Relaxed structures: Fm-3m Co2MnSi(111) on P4/nmm BaHI(001)

5 cells of Co2MnSi(111) on 3 of BaHI(001), with [1-21] along [110]; the film is strained by +1.5% and −2.3% in the plane and +0.4% along its normal. The learned potential PET-MAD placed the film on the substrate, for up to three pairs of terminations. DFT then relaxed up to 6 Å on each side of the interface, with the rest of the substrate held and the rest of the film rigid, and the same atoms of each slab alone.

The strained slab of Fm-3m Co2MnSi(111) alone (40 Co, 20 Mn and 20 Si atoms), relaxed in r2SCAN+rVV10:
80
Lattice="4.7147 4.7147 0 -9.4294 4.7147 0 0 0 25.6" pbc="T T F"
Mn -1.332 1.139 6.617
Mn -4.161 3.967 6.617
Mn -0.389 4.91 6.617
Mn -6.99 6.796 6.617
Mn -3.218 7.739 6.617
Co -3.504 1.795 7.598
Co 0.267 2.738 7.598
Co -6.333 4.624 7.598
Co -2.561 5.567 7.598
Co -5.39 8.396 7.598
Si -1.928 3.372 8.383
Si 1.844 4.315 8.383
Si -8.528 5.258 8.383
Si -4.757 6.201 8.383
Si -0.985 7.144 8.383
Co -1.296 1.176 9.14
Co -4.125 4.005 9.14
Co -0.353 4.948 9.14
Co -6.954 6.834 9.14
Co -3.182 7.777 9.14
Mn -3.486 1.816 9.985
Mn 0.286 2.759 9.985
Mn -6.315 4.645 9.985
Mn -2.543 5.588 9.985
Mn -5.372 8.416 9.985
Co -1.902 3.401 10.793
Co 1.87 4.344 10.793
Co -8.503 5.287 10.793
Co -4.731 6.229 10.793
Co -0.959 7.172 10.793
Si -1.271 1.204 11.581
Si -4.1 4.033 11.581
Si -0.328 4.976 11.581
Si -6.929 6.862 11.581
Si -3.157 7.805 11.581
Co -3.466 1.839 12.396
Co 0.306 2.783 12.396
Co -6.295 4.668 12.396
Co -2.523 5.611 12.396
Co -5.352 8.44 12.396
Mn -1.894 3.411 13.204
Mn 1.877 4.354 13.204
Mn -8.495 5.297 13.204
Mn -4.723 6.24 13.204
Mn -0.952 7.183 13.204
Co -1.266 1.211 14.012
Co -4.095 4.04 14.012
Co -0.323 4.983 14.012
Co -6.924 6.869 14.012
Co -3.152 7.812 14.012
Si -3.466 1.839 14.82
Si 0.306 2.783 14.82
Si -6.295 4.668 14.82
Si -2.523 5.611 14.82
Si -5.352 8.44 14.82
Co -1.894 3.411 15.628
Co 1.877 4.354 15.628
Co -8.495 5.297 15.628
Co -4.723 6.24 15.628
Co -0.952 7.183 15.628
Mn -1.266 1.211 16.436
Mn -4.095 4.04 16.436
Mn -0.323 4.983 16.436
Mn -6.924 6.869 16.436
Mn -3.152 7.812 16.436
Co -3.466 1.839 17.244
Co 0.306 2.783 17.244
Co -6.295 4.668 17.244
Co -2.523 5.611 17.244
Co -5.352 8.44 17.244
Si -1.894 3.411 18.051
Si 1.877 4.354 18.051
Si -8.495 5.297 18.051
Si -4.723 6.24 18.051
Si -0.952 7.183 18.051
Co -1.266 1.211 18.859
Co -4.095 4.04 18.859
Co -0.323 4.983 18.859
Co -6.924 6.869 18.859
Co -3.152 7.812 18.859

The interface (18 Ba, 40 Co, 18 H, 18 I, 20 Mn and 20 Si atoms), relaxed in r2SCAN+rVV10:
134
Lattice="4.7147 4.7147 0 -9.4294 4.7147 0 0 0 48" pbc="T T F"
I -7.072 4.715 6.799
I -2.358 4.715 6.799
I 2.357 4.715 6.799
Ba -4.715 2.358 8.21
Ba 0 2.358 8.21
Ba -4.715 7.073 8.21
H 0 -0.001 9.509
H -2.364 2.355 9.509
H 2.351 2.355 9.509
H -4.715 4.714 9.509
H 0 4.714 9.509
H -2.364 7.069 9.509
Ba -7.077 4.716 10.834
Ba -2.362 4.716 10.834
Ba 2.353 4.716 10.834
I -4.715 2.357 12.103
I 0 2.357 12.103
I -4.715 7.072 12.103
I -7.072 4.715 14.545
I -2.357 4.715 14.545
I 2.357 4.715 14.545
Ba -4.715 2.357 15.842
Ba 0 2.357 15.842
Ba -4.715 7.072 15.842
H 0 0 17.174
H -2.357 2.357 17.174
H 2.357 2.357 17.174
H -4.715 4.715 17.174
H 0 4.715 17.174
H -2.357 7.072 17.174
Ba -7.072 4.715 18.506
Ba -2.357 4.715 18.506
Ba 2.357 4.715 18.506
I -4.715 2.357 19.803
I 0 2.357 19.803
I -4.715 7.072 19.803
I -7.072 4.715 22.245
I -2.357 4.715 22.245
I 2.357 4.715 22.245
Ba 0.006 2.351 23.502
Ba -4.713 7.065 23.533
Ba -0.003 7.056 23.529
H 0.012 0.019 24.835
H -2.331 2.359 24.844
H -4.709 4.681 24.899
H -0.018 4.692 24.859
H -2.375 7.028 24.902
H -7.072 7.056 24.856
Ba 2.373 4.704 26.114
Ba -7.059 4.672 26.21
Ba -2.39 4.676 26.221
I 0.048 2.362 27.377
I 0.062 6.914 27.377
I -4.817 7.144 27.397
Co -6.91 6.679 29.245
Co -4.278 4.022 29.28
Co -0.384 4.902 29.267
Co -3.113 7.761 29.324
Co -1.307 1.121 29.353
Mn -3.515 1.817 30.072
Mn 0.326 2.717 30.098
Mn -2.565 5.531 30.124
Mn -5.356 8.34 30.084
Mn -6.351 4.603 30.208
Co 1.895 4.341 30.834
Co -1.879 3.368 30.858
Co -8.516 5.242 30.895
Co -4.732 6.163 30.926
Co -0.988 7.119 30.917
Si -0.317 4.936 31.648
Si -6.931 6.829 31.64
Si -1.27 1.168 31.68
Si -4.101 3.981 31.657
Si -3.164 7.757 31.681
Co -3.472 1.798 32.491
Co 0.307 2.741 32.487
Co -2.529 5.558 32.519
Co -5.354 8.387 32.499
Co -6.3 4.622 32.56
Mn -1.882 3.375 33.281
Mn 1.889 4.321 33.273
Mn -8.492 5.266 33.293
Mn -4.715 6.204 33.306
Mn -0.943 7.14 33.301
Co -1.249 1.187 34.098
Co -4.071 4.008 34.101
Co -0.297 4.953 34.096
Co -6.908 6.849 34.096
Co -3.136 7.787 34.106
Si -3.441 1.819 34.903
Si 0.331 2.762 34.903
Si -6.269 4.648 34.903
Si -2.498 5.591 34.903
Si -5.327 8.419 34.903
Co -1.869 3.391 35.711
Co 1.903 4.333 35.711
Co -8.47 5.276 35.711
Co -4.698 6.219 35.711
Co -0.926 7.162 35.711
Mn -1.24 1.19 36.519
Mn -4.069 4.019 36.519
Mn -0.298 4.962 36.519
Mn -6.898 6.848 36.519
Mn -3.126 7.791 36.519
Co -3.441 1.819 37.327
Co 0.331 2.762 37.327
Co -6.269 4.648 37.327
Co -2.498 5.591 37.327
Co -5.327 8.419 37.327
Si -1.869 3.391 38.135
Si 1.903 4.333 38.135
Si -8.47 5.276 38.135
Si -4.698 6.219 38.135
Si -0.926 7.162 38.135
Co -1.24 1.19 38.942
Co -4.069 4.019 38.942
Co -0.298 4.962 38.942
Co -6.898 6.848 38.942
Co -3.126 7.791 38.942
Mn -3.441 1.819 39.75
Mn 0.331 2.762 39.75
Mn -6.269 4.648 39.75
Mn -2.498 5.591 39.75
Mn -5.327 8.419 39.75
Co -1.869 3.391 40.558
Co 1.903 4.333 40.558
Co -8.47 5.276 40.558
Co -4.698 6.219 40.558
Co -0.926 7.162 40.558
Si -1.24 1.19 41.366
Si -4.069 4.019 41.366
Si -0.298 4.962 41.366
Si -6.898 6.848 41.366
Si -3.126 7.791 41.366

The strained slab of Fm-3m Co2MnSi(111) alone (40 Co, 20 Mn and 20 Si atoms), relaxed in r2SCAN+rVV10:
80
Lattice="4.7147 4.7147 0 -9.4294 4.7147 0 0 0 25.6" pbc="T T F"
Co -1.328 1.043 6.821
Co -4.157 3.872 6.821
Co -0.385 4.815 6.821
Co -6.986 6.701 6.821
Co -3.214 7.644 6.821
Mn 0.261 2.632 7.602
Mn -6.34 4.518 7.602
Mn -2.568 5.46 7.602
Mn 1.204 6.404 7.602
Mn -5.397 8.289 7.602
Co -1.928 3.272 8.363
Co 1.844 4.215 8.363
Co -8.529 5.158 8.363
Co -4.757 6.101 8.363
Co -0.985 7.044 8.363
Si -1.297 1.074 9.159
Si -4.126 3.903 9.159
Si -0.354 4.846 9.159
Si -6.955 6.732 9.159
Si -3.183 7.675 9.159
Co 0.275 2.647 10.005
Co -6.326 4.532 10.005
Co -2.554 5.475 10.005
Co 1.218 6.418 10.005
Co -5.383 8.304 10.005
Mn -1.914 3.287 10.776
Mn 1.857 4.23 10.776
Mn -8.515 5.173 10.776
Mn -4.743 6.115 10.776
Mn -0.972 7.058 10.776
Co -1.276 1.096 11.591
Co -4.105 3.925 11.591
Co -0.334 4.868 11.591
Co -6.934 6.754 11.591
Co -3.162 7.697 11.591
Si 0.3 2.672 12.396
Si -6.301 4.558 12.396
Si -2.529 5.501 12.396
Si 1.242 6.444 12.396
Si -5.358 8.33 12.396
Co -1.901 3.301 13.204
Co 1.871 4.244 13.204
Co -8.501 5.187 13.204
Co -4.729 6.13 13.204
Co -0.958 7.073 13.204
Mn -1.272 1.101 14.012
Mn -4.101 3.929 14.012
Mn -0.329 4.872 14.012
Mn -6.93 6.758 14.012
Mn -3.158 7.701 14.012
Co 0.3 2.672 14.82
Co -6.301 4.558 14.82
Co -2.529 5.501 14.82
Co 1.242 6.444 14.82
Co -5.358 8.33 14.82
Si -1.901 3.301 15.628
Si 1.871 4.244 15.628
Si -8.501 5.187 15.628
Si -4.729 6.13 15.628
Si -0.958 7.073 15.628
Co -1.272 1.101 16.436
Co -4.101 3.929 16.436
Co -0.329 4.872 16.436
Co -6.93 6.758 16.436
Co -3.158 7.701 16.436
Mn 0.3 2.672 17.244
Mn -6.301 4.558 17.244
Mn -2.529 5.501 17.244
Mn 1.242 6.444 17.244
Mn -5.358 8.33 17.244
Co -1.901 3.301 18.051
Co 1.871 4.244 18.051
Co -8.501 5.187 18.051
Co -4.729 6.13 18.051
Co -0.958 7.073 18.051
Si -1.272 1.101 18.859
Si -4.101 3.929 18.859
Si -0.329 4.872 18.859
Si -6.93 6.758 18.859
Si -3.158 7.701 18.859

The interface (18 Ba, 40 Co, 18 H, 18 I, 20 Mn and 20 Si atoms), relaxed in r2SCAN+rVV10:
134
Lattice="4.7147 4.7147 0 -9.4294 4.7147 0 0 0 50.4" pbc="T T F"
I -7.072 4.715 7.451
I -2.358 4.715 7.451
I 2.357 4.715 7.451
Ba -4.715 2.358 8.862
Ba 0 2.358 8.862
Ba -4.715 7.073 8.862
H 0 -0.001 10.161
H -2.364 2.355 10.162
H 2.351 2.355 10.162
H -4.715 4.714 10.161
H 0 4.714 10.161
H -2.364 7.069 10.162
Ba -7.077 4.716 11.486
Ba -2.362 4.716 11.486
Ba 2.353 4.716 11.486
I -4.715 2.357 12.755
I 0 2.357 12.755
I -4.715 7.072 12.755
I -7.072 4.715 15.197
I -2.357 4.715 15.197
I 2.357 4.715 15.197
Ba -4.715 2.357 16.494
Ba 0 2.357 16.494
Ba -4.715 7.072 16.494
H 0 0 17.826
H -2.357 2.357 17.826
H 2.357 2.357 17.826
H -4.715 4.715 17.826
H 0 4.715 17.826
H -2.357 7.072 17.826
Ba -7.072 4.715 19.158
Ba -2.357 4.715 19.158
Ba 2.357 4.715 19.158
I -4.715 2.357 20.455
I 0 2.357 20.455
I -4.715 7.072 20.455
I -7.072 4.715 22.897
I -2.357 4.715 22.897
I 2.357 4.715 22.897
Ba -0.001 2.356 24.209
Ba -4.716 7.067 24.163
Ba -0.005 7.07 24.153
H -2.395 2.349 25.493
H -4.72 4.701 25.482
H 0.001 4.745 25.487
H -7.047 7.073 25.488
H -2.357 7.068 25.481
H -4.721 9.398 25.494
Ba -7.078 4.708 26.79
Ba -2.363 4.707 26.779
Ba 2.355 4.711 26.824
I 0.001 2.364 27.983
I -4.7 7.038 28.068
I -0.033 7.079 28.088
Si -5.221 2.635 31.146
Si -1.455 3.583 31.149
Si 2.315 4.518 31.135
Si -8.049 5.461 31.147
Si -4.282 6.411 31.148
Co -0.821 1.38 31.824
Co -3.649 4.215 31.807
Co 0.122 5.153 31.828
Co -6.479 7.038 31.829
Co -2.7 7.98 31.81
Mn -3.014 2.022 32.407
Mn 0.757 2.96 32.414
Mn -5.835 4.848 32.402
Mn -2.068 5.796 32.403
Mn -4.896 8.617 32.409
Co -5.199 2.66 33.417
Co -1.431 3.603 33.415
Co 2.342 4.545 33.408
Co -8.029 5.487 33.414
Co -4.258 6.433 33.417
Si -0.796 1.405 34.165
Si -3.623 4.238 34.167
Si 0.15 5.178 34.169
Si -6.454 7.066 34.169
Si -2.679 8.009 34.167
Co -2.993 2.038 34.944
Co 0.778 2.98 34.945
Co -5.82 4.866 34.942
Co -2.05 5.81 34.942
Co -4.878 8.638 34.944
Mn -5.182 2.678 35.789
Mn -1.411 3.62 35.789
Mn 2.361 4.564 35.786
Mn -8.011 5.506 35.789
Mn -4.239 6.449 35.789
Co -0.77 1.433 36.577
Co -3.599 4.262 36.577
Co 0.173 5.205 36.577
Co -6.428 7.091 36.577
Co -2.656 8.034 36.577
Si -2.97 2.062 37.385
Si 0.801 3.005 37.385
Si -5.799 4.891 37.385
Si -2.027 5.834 37.385
Si -4.856 8.663 37.385
Co -5.171 2.691 38.193
Co -1.399 3.634 38.193
Co 2.373 4.577 38.193
Co -7.999 5.519 38.193
Co -4.228 6.462 38.193
Mn -0.77 1.433 39.001
Mn -3.599 4.262 39.001
Mn 0.173 5.205 39.001
Mn -6.428 7.091 39.001
Mn -2.656 8.034 39.001
Co -2.97 2.062 39.809
Co 0.801 3.005 39.809
Co -5.799 4.891 39.809
Co -2.027 5.834 39.809
Co -4.856 8.663 39.809
Si -5.171 2.691 40.617
Si -1.399 3.634 40.617
Si 2.373 4.577 40.617
Si -7.999 5.519 40.617
Si -4.228 6.462 40.617
Co -0.77 1.433 41.425
Co -3.599 4.262 41.425
Co 0.173 5.205 41.425
Co -6.428 7.091 41.425
Co -2.656 8.034 41.425
Mn -2.97 2.062 42.233
Mn 0.801 3.005 42.233
Mn -5.799 4.891 42.233
Mn -2.027 5.834 42.233
Mn -4.856 8.663 42.233
Co -5.171 2.691 43.041
Co -1.399 3.634 43.041
Co 2.373 4.577 43.041
Co -7.999 5.519 43.041
Co -4.228 6.462 43.041

The strained slab of Fm-3m Co2MnSi(111) alone (40 Co, 20 Mn and 20 Si atoms), relaxed in r2SCAN+rVV10:
80
Lattice="4.7147 4.7147 0 -9.4294 4.7147 0 0 0 25.6" pbc="T T F"
Si -1.504 3.519 6.962
Si 2.267 4.462 6.962
Si -8.105 5.405 6.962
Si -4.333 6.348 6.962
Si -0.562 7.291 6.962
Co -0.871 1.323 7.633
Co -3.7 4.152 7.633
Co 0.072 5.095 7.633
Co -6.528 6.981 7.633
Co -2.757 7.924 7.633
Mn -3.063 1.961 8.224
Mn 0.709 2.904 8.224
Mn -5.891 4.79 8.224
Mn -2.12 5.733 8.224
Mn -4.949 8.562 8.224
Co -1.479 3.546 9.231
Co 2.293 4.489 9.231
Co -8.08 5.431 9.231
Co -4.308 6.374 9.231
Co -0.536 7.317 9.231
Si -0.845 1.35 9.983
Si -3.673 4.179 9.983
Si 0.098 5.122 9.983
Si -6.502 7.008 9.983
Si -2.73 7.951 9.983
Co -3.043 1.98 10.762
Co 0.729 2.923 10.762
Co -5.871 4.809 10.762
Co -2.1 5.752 10.762
Co -4.928 8.581 10.762
Mn -5.232 2.621 11.607
Mn -1.46 3.563 11.607
Mn 2.311 4.507 11.607
Mn -8.061 5.449 11.607
Mn -4.289 6.392 11.607
Co -0.819 1.377 12.396
Co -3.648 4.206 12.396
Co 0.124 5.149 12.396
Co -6.477 7.035 12.396
Co -2.705 7.978 12.396
Si -3.02 2.006 13.204
Si 0.752 2.949 13.204
Si -5.848 4.835 13.204
Si -2.077 5.778 13.204
Si -4.905 8.607 13.204
Co -5.22 2.635 14.012
Co -1.448 3.578 14.012
Co 2.324 4.521 14.012
Co -8.049 5.463 14.012
Co -4.277 6.406 14.012
Mn -0.819 1.377 14.82
Mn -3.648 4.206 14.82
Mn 0.124 5.149 14.82
Mn -6.477 7.035 14.82
Mn -2.705 7.978 14.82
Co -3.02 2.006 15.628
Co 0.752 2.949 15.628
Co -5.848 4.835 15.628
Co -2.077 5.778 15.628
Co -4.905 8.607 15.628
Si -5.22 2.635 16.436
Si -1.448 3.578 16.436
Si 2.324 4.521 16.436
Si -8.049 5.463 16.436
Si -4.277 6.406 16.436
Co -0.819 1.377 17.244
Co -3.648 4.206 17.244
Co 0.124 5.149 17.244
Co -6.477 7.035 17.244
Co -2.705 7.978 17.244
Mn -3.02 2.006 18.051
Mn 0.752 2.949 18.051
Mn -5.848 4.835 18.051
Mn -2.077 5.778 18.051
Mn -4.905 8.607 18.051
Co -5.22 2.635 18.859
Co -1.448 3.578 18.859
Co 2.324 4.521 18.859
Co -8.049 5.463 18.859
Co -4.277 6.406 18.859
